Relaxed structures from a DFT study of HfCl4 adsorbed on fluorinated β-Ga2O3(010), with 2.9 terminal F and 8.7 bridging F per nm²

They can include metastable forms and reference structures, such as a clean host or a free molecule. Learned potentials proposed many of the starting structures, and made any amorphous part.

A slab (Cl4F32Ga48HfO56), relaxed in r2SCAN+rVV10 with the first 48 atoms held:
141
Lattice="11.595 0 0 -2.9132 11.8541 0 0 0 31" pbc="T T F"
F 0.421 1.846 5.002
F 6.207 1.847 5.006
F 2.45 10.017 5.001
F 8.243 10.016 5
F 1.438 5.93 5.186
F 7.235 5.929 5.186
F 4.337 5.929 5.371
F 10.134 5.93 5.371
Ga 0.072 5.023 6.224
Ga 5.868 5.022 6.224
Ga 2.802 6.839 6.224
Ga 8.6 6.838 6.224
F 1.545 0.019 6.572
F 7.342 0.02 6.572
Ga 1.179 1.976 6.566
Ga 6.975 1.976 6.567
O 1.456 3.825 6.609
F 4.438 3.794 6.647
O 7.253 3.825 6.608
F 10.237 3.793 6.646
O 1.418 8.035 6.608
O 7.216 8.034 6.609
F -1.565 8.067 6.646
F 4.232 8.066 6.645
Ga 1.692 9.885 6.566
Ga 7.489 9.884 6.566
F 1.327 11.842 6.574
F 7.125 11.844 6.573
O 0.003 5.939 7.832
O 2.871 5.923 7.832
O 5.801 5.938 7.832
O 8.669 5.922 7.832
O 2.711 2.022 7.922
O 8.508 2.022 7.923
Ga 2.882 4.02 7.894
Ga 8.68 4.019 7.893
Ga -0.009 7.841 7.893
Ga 5.79 7.84 7.894
O 0.161 9.838 7.921
O 5.959 9.839 7.92
Ga 4.268 1.071 8.055
Ga 10.066 1.071 8.054
O 0.104 1.823 8.086
O 5.9 1.823 8.087
O 2.77 10.037 8.085
O 8.567 10.038 8.085
Ga -1.396 10.79 8.053
Ga 4.402 10.79 8.053
Ga -0.035 4.848 9.321
Ga 5.764 4.846 9.318
Ga 2.913 7.013 9.319
Ga 8.703 7.014 9.317
O 4.158 3.969 9.374
O 9.956 3.964 9.373
O -1.284 7.888 9.374
O 4.515 7.898 9.371
O 1.537 3.847 9.466
O 7.337 3.842 9.473
O 1.337 8.01 9.468
O 7.136 8.022 9.47
O 4.266 0.059 9.586
O 10.065 0.079 9.609
Ga 1.336 1.856 9.56
Ga 7.138 1.853 9.569
Ga 1.534 10.003 9.56
Ga 7.324 10.019 9.563
O -1.389 11.8 9.583
O 4.406 11.798 9.591
Ga 2.976 4.077 10.887
Ga 8.787 4.071 10.886
O 0.055 5.856 10.869
O 5.86 5.879 10.851
O 2.806 5.989 10.856
O 8.601 5.988 10.856
Ga -0.103 7.772 10.886
Ga 5.69 7.798 10.889
O 2.793 2.084 10.976
O 8.587 2.076 11.014
O 0.083 9.77 10.975
O 5.882 9.794 10.979
Ga 4.366 1.08 11.127
O 5.976 1.949 11.088
O 0.171 1.964 11.082
O 2.705 9.9 11.082
O 8.488 9.927 11.088
Ga -1.486 10.777 11.121
Ga 4.308 10.786 11.14
Ga 10.164 1.076 11.183
O 4.215 4.111 12.362
O 9.978 4.127 12.392
Ga 0.036 4.833 12.402
Ga 5.836 4.871 12.379
Ga 2.812 6.995 12.39
Ga 8.613 7.024 12.37
O 4.446 7.741 12.36
O -1.344 7.751 12.356
Ga 1.468 1.902 12.545
O 1.616 3.917 12.522
O 7.385 3.909 12.512
O 1.259 7.949 12.513
O 7.055 7.956 12.511
Ga 1.411 9.946 12.546
O 1.477 0 12.611
Ga 7.253 1.896 12.586
Ga 7.224 9.988 12.576
O 1.396 11.844 12.61
O 7.241 -0.001 12.655
O 10.133 0.042 12.724
O 2.877 2.116 13.838
F 5.7 2.129 13.803
F -0.034 2.153 13.792
F 2.957 9.678 13.825
F 8.784 9.688 13.787
O 5.779 9.752 13.795
O 8.696 2.135 13.906
Ga 3.138 3.963 13.879
Ga 8.806 4.008 13.873
F 2.802 5.926 13.88
F 5.897 5.946 13.863
F 0.137 5.954 13.856
F 8.614 5.957 13.877
Ga -0.267 7.89 13.874
Ga 5.539 7.907 13.865
O 0.011 9.732 13.854
Ga 4.229 0.906 14.226
Ga -1.371 10.928 14.217
Ga 4.344 10.894 14.246
Ga 10.148 0.988 14.371
F -2.814 11.8 15.092
F 2.708 11.83 15.086
F 10.163 4.216 15.189
F 2.861 0.003 15.263
F -1.025 7.705 15.44
F 3.868 4.101 15.46
F 4.836 7.771 15.457
Cl 5.623 11.742 15.878
Cl 7.442 4.168 15.99
F 10.462 1.917 16.2
Hf 9.517 3.441 17.027
Cl -0.785 4.93 18.193
Cl 8.491 2.229 18.713
